Relaxed structures: P63/mmc Ti2AlC(0001) on Pm-3m ZrRu(111)

7 cells of Ti2AlC(0001) on 3 of ZrRu(111), with [1-540] along [1-21]; the film is strained by −1.3% and −1.3% in the plane and +0.7% along its normal. The learned potential PET-MAD placed the film on the substrate, for up to three pairs of terminations. DFT then relaxed up to 6 Å on each side of the interface, with the rest of the substrate held and the rest of the film rigid, and the same atoms of each slab alone.

The interface (14 Al, 14 C, 21 Ru, 28 Ti and 21 Zr atoms), relaxed in r2SCAN+rVV10:
98
Lattice="0 7.9709 0 -6.903 -3.9854 0 0 0 38.4" pbc="T T F"
Zr -4.601 2.656 6.549
Zr 0.001 2.656 6.549
Zr -2.3 6.641 6.549
Ru -2.303 1.324 7.495
Ru -4.604 5.309 7.495
Ru -0.002 5.309 7.495
Zr -4.603 -0.002 8.242
Zr -2.302 3.983 8.242
Zr -0.001 7.969 8.242
Ru -4.604 2.654 9.216
Ru -0.002 2.654 9.216
Ru -2.303 6.64 9.216
Zr -4.603 -2.658 10.171
Zr -2.302 1.328 10.171
Zr -0.001 5.313 10.171
Ru -4.603 -0.002 11.116
Ru -2.302 3.984 11.116
Ru -0.001 7.969 11.116
Zr -2.301 -1.329 12.068
Zr -4.602 2.657 12.068
Zr 0 2.657 12.068
Ru -4.602 -2.657 13.008
Ru -2.301 1.328 13.008
Ru 0 5.314 13.008
Zr -4.598 -0.003 13.959
Zr -6.902 3.984 13.967
Zr -2.3 3.986 13.96
Ru -6.89 -1.338 14.862
Ru -2.296 -1.322 14.862
Ru -4.602 2.649 14.862
Zr -2.269 1.368 15.823
Zr -4.578 5.275 15.822
Zr -0.046 5.314 15.823
Ru -4.603 0.004 16.631
Ru -6.891 3.984 16.73
Ru -2.295 3.979 16.752
Zr -6.764 -1.314 17.764
Zr -2.369 -1.219 17.762
Zr -4.652 2.542 17.758
Ru -2.125 1.425 18.429
Ru -4.611 5.112 18.433
Ru -0.183 5.432 18.431
Ti -6.893 3.981 20.253
Ti -4.903 -1.723 20.492
Ti -2.963 0.587 20.488
Ti -5.933 1.118 20.486
Ti -1.014 2.842 20.501
Ti -3.926 3.432 20.498
Ti -1.949 5.657 20.499
C -6.588 -2.303 21.611
C -1.62 -0.579 21.602
C -5.596 2.859 21.604
C -4.601 -0.008 21.661
C -2.625 2.266 21.699
C -0.654 4.55 21.697
C -3.618 5.114 21.698
Ti -3.269 -1.139 22.815
Ti -6.246 -0.592 22.817
Ti -1.298 1.106 22.794
Ti -4.289 1.71 22.818
Ti -2.302 3.977 22.832
Ti -5.287 4.539 22.791
Ti -0.319 6.28 22.792
Al -4.937 -1.712 25.091
Al -0.006 -0.004 25.091
Al -2.965 0.565 25.091
Al -5.923 1.134 25.091
Al -0.992 2.842 25.091
Al -3.951 3.412 25.091
Al -1.978 5.689 25.091
Ti -3.292 -1.143 27.349
Ti -6.25 -0.573 27.349
Ti -1.319 1.135 27.349
Ti -4.278 1.704 27.349
Ti -2.305 3.982 27.349
Ti -5.264 4.551 27.349
Ti -0.333 6.259 27.349
C -6.578 -2.281 28.506
C -1.647 -0.573 28.506
C -4.606 -0.004 28.506
C -2.633 2.273 28.506
C -5.592 2.843 28.506
C -0.661 4.551 28.506
C -3.619 5.12 28.506
Ti -4.934 -1.712 29.679
Ti -2.962 0.566 29.679
Ti -5.92 1.135 29.679
Ti -0.989 2.843 29.679
Ti -3.948 3.412 29.679
Ti -1.975 5.69 29.679
Ti -0.003 7.967 29.679
Al -3.287 -1.142 31.926
Al -6.245 -0.573 31.926
Al -1.314 1.135 31.926
Al -4.273 1.704 31.926
Al -2.3 3.982 31.926
Al -5.259 4.551 31.926
Al -0.328 6.259 31.926

The strained slab of P63/mmc Ti2AlC(0001) alone (14 Al, 14 C and 28 Ti atoms), relaxed in r2SCAN+rVV10:
56
Lattice="0 7.9709 0 -6.903 -3.9854 0 0 0 25.6" pbc="T T F"
Ti -4.914 -1.715 7.082
Ti -2.942 0.563 7.082
Ti -5.9 1.132 7.082
Ti -0.969 2.84 7.082
Ti -3.928 3.409 7.082
Ti -6.886 3.979 7.082
Ti -1.956 5.687 7.082
C -6.561 -2.283 8.221
C -1.63 -0.575 8.221
C -4.589 -0.006 8.221
C -2.616 2.272 8.221
C -5.575 2.841 8.221
C -0.644 4.549 8.221
C -3.602 5.118 8.221
Ti -3.275 -1.146 9.399
Ti -6.234 -0.576 9.399
Ti -1.303 1.132 9.399
Ti -4.261 1.701 9.399
Ti -2.289 3.979 9.399
Ti -5.248 4.548 9.399
Ti -0.317 6.256 9.399
Al -4.929 -1.712 11.68
Al -2.957 0.566 11.68
Al -5.915 1.135 11.68
Al -0.985 2.843 11.68
Al -3.943 3.412 11.68
Al -6.902 3.982 11.68
Al -1.971 5.69 11.68
Ti -3.284 -1.142 13.938
Ti -6.242 -0.573 13.938
Ti -1.312 1.135 13.938
Ti -4.27 1.705 13.938
Ti -2.298 3.982 13.938
Ti -5.256 4.552 13.938
Ti -0.325 6.26 13.938
C -6.57 -2.281 15.095
C -1.639 -0.573 15.095
C -4.598 -0.003 15.095
C -2.626 2.274 15.095
C -5.584 2.843 15.095
C -0.653 4.551 15.095
C -3.612 5.121 15.095
Ti -4.926 -1.711 16.268
Ti -2.954 0.566 16.268
Ti -5.912 1.136 16.268
Ti -0.982 2.844 16.268
Ti -3.94 3.413 16.268
Ti -6.898 3.982 16.268
Ti -1.968 5.691 16.268
Al -3.279 -1.142 18.515
Al -6.237 -0.572 18.515
Al -1.306 1.136 18.515
Al -4.265 1.705 18.515
Al -2.293 3.982 18.515
Al -5.251 4.552 18.515
Al -0.32 6.26 18.515

The interface (14 Al, 14 C, 21 Ru, 28 Ti and 21 Zr atoms), relaxed in r2SCAN+rVV10:
98
Lattice="0 7.9709 0 -6.903 -3.9854 0 0 0 38.4" pbc="T T F"
Zr -4.601 2.656 6.638
Zr 0.001 2.656 6.638
Zr -2.3 6.641 6.638
Ru -2.303 1.324 7.584
Ru -4.604 5.309 7.584
Ru -0.002 5.309 7.584
Zr -4.603 -0.002 8.331
Zr -2.302 3.983 8.331
Zr -0.001 7.969 8.331
Ru -4.604 2.654 9.306
Ru -0.002 2.654 9.306
Ru -2.303 6.64 9.306
Zr -4.603 -2.658 10.261
Zr -2.302 1.328 10.261
Zr -0.001 5.313 10.261
Ru -4.603 -0.002 11.206
Ru -2.302 3.984 11.206
Ru -0.001 7.969 11.206
Zr -2.301 -1.329 12.158
Zr -4.602 2.657 12.158
Zr 0 2.657 12.158
Ru -4.602 -2.657 13.097
Ru -2.301 1.328 13.097
Ru 0 5.314 13.097
Zr -6.899 3.984 14.048
Zr -4.599 -0.004 14.051
Zr -2.3 3.985 14.062
Ru -6.875 -1.343 14.95
Ru -2.294 -1.31 14.952
Ru -4.612 2.638 14.951
Zr -2.27 1.375 15.921
Zr -4.568 5.261 15.93
Zr -0.046 5.309 15.924
Ru -4.59 -0.006 16.722
Ru -6.887 3.977 16.812
Ru -2.299 3.979 16.758
Zr -6.754 -1.332 17.836
Zr -2.356 -1.202 17.838
Zr -4.663 2.519 17.85
Ru -2.101 1.544 18.594
Ru -4.514 5.056 18.592
Ru -0.273 5.355 18.59
Al -6.891 3.986 19.654
Al -3.652 3.206 20.38
Al -0.948 3.191 20.389
Al -2.283 5.553 20.384
Al -5.101 -1.575 20.488
Al -2.995 0.378 20.485
Al -5.733 1.239 20.501
Ti -1.3 1.151 22.603
Ti -5.255 4.525 22.603
Ti -0.358 6.262 22.611
Ti -3.309 -1.145 22.715
Ti -6.239 -0.548 22.714
Ti -4.263 1.687 22.713
Ti -2.305 3.984 22.709
C -6.573 -2.289 23.807
C -1.639 -0.561 23.813
C -2.611 2.267 23.84
C -5.601 2.85 23.808
C -0.659 4.574 23.845
C -3.637 5.111 23.839
C -4.602 -0.002 23.89
Ti -6.9 -3.983 24.963
Ti -4.939 -1.725 24.998
Ti -2.936 0.574 25.001
Ti -5.927 1.158 25.002
Ti -0.976 2.846 24.989
Ti -3.948 3.412 24.99
Ti -1.975 5.704 24.991
Al -3.289 -1.145 27.283
Al -6.247 -0.576 27.283
Al -1.317 1.132 27.283
Al -4.275 1.701 27.283
Al -2.303 3.979 27.283
Al -5.261 4.548 27.283
Al -0.331 6.256 27.283
Ti -4.93 -1.718 29.55
Ti -2.958 0.559 29.55
Ti -5.916 1.128 29.55
Ti -0.985 2.836 29.55
Ti -3.944 3.406 29.55
Ti -6.902 3.975 29.55
Ti -1.972 5.683 29.55
C -6.574 -2.289 30.707
C -1.643 -0.581 30.707
C -4.602 -0.012 30.707
C -2.629 2.266 30.707
C -5.588 2.835 30.707
C -0.657 4.543 30.707
C -3.615 5.113 30.707
Ti -3.288 -1.149 31.878
Ti -6.246 -0.58 31.878
Ti -1.316 1.128 31.878
Ti -4.274 1.697 31.878
Ti -2.302 3.975 31.878
Ti -5.26 4.544 31.878
Ti -0.33 6.252 31.878

The strained slab of P63/mmc Ti2AlC(0001) alone (14 Al, 14 C and 28 Ti atoms), relaxed in r2SCAN+rVV10:
56
Lattice="0 7.9709 0 -6.903 -3.9854 0 0 0 25.6" pbc="T T F"
Al -4.937 -1.697 7.08
Al -0.006 0.011 7.079
Al -2.964 0.58 7.079
Al -5.923 1.15 7.08
Al -0.992 2.858 7.079
Al -3.951 3.427 7.08
Al -1.978 5.704 7.08
Ti -3.286 -1.127 9.316
Ti -6.244 -0.557 9.316
Ti -1.314 1.151 9.316
Ti -4.272 1.72 9.316
Ti -2.3 3.997 9.316
Ti -5.258 4.567 9.316
Ti -0.328 6.275 9.316
C -6.575 -2.268 10.486
C -1.644 -0.56 10.486
C -4.603 0.01 10.486
C -2.63 2.287 10.486
C -5.589 2.856 10.486
C -0.658 4.564 10.486
C -3.617 5.134 10.486
Ti -4.932 -1.7 11.636
Ti -0.001 0.008 11.636
Ti -2.959 0.577 11.636
Ti -5.918 1.147 11.636
Ti -0.987 2.855 11.636
Ti -3.946 3.424 11.636
Ti -1.973 5.702 11.636
Al -3.29 -1.13 13.921
Al -6.249 -0.56 13.921
Al -1.318 1.148 13.921
Al -4.276 1.717 13.921
Al -2.304 3.994 13.921
Al -5.262 4.564 13.921
Al -0.332 6.272 13.921
Ti -4.931 -1.703 16.188
Ti -0.001 0.005 16.188
Ti -2.959 0.574 16.188
Ti -5.917 1.144 16.188
Ti -0.987 2.852 16.188
Ti -3.945 3.421 16.188
Ti -1.973 5.699 16.188
C -6.575 -2.273 17.345
C -1.644 -0.565 17.345
C -4.603 0.004 17.345
C -2.63 2.281 17.345
C -5.589 2.851 17.345
C -0.658 4.559 17.345
C -3.617 5.128 17.345
Ti -3.289 -1.134 18.515
Ti -6.248 -0.565 18.515
Ti -1.317 1.143 18.515
Ti -4.275 1.713 18.515
Ti -2.303 3.99 18.515
Ti -5.261 4.56 18.515
Ti -0.331 6.268 18.515
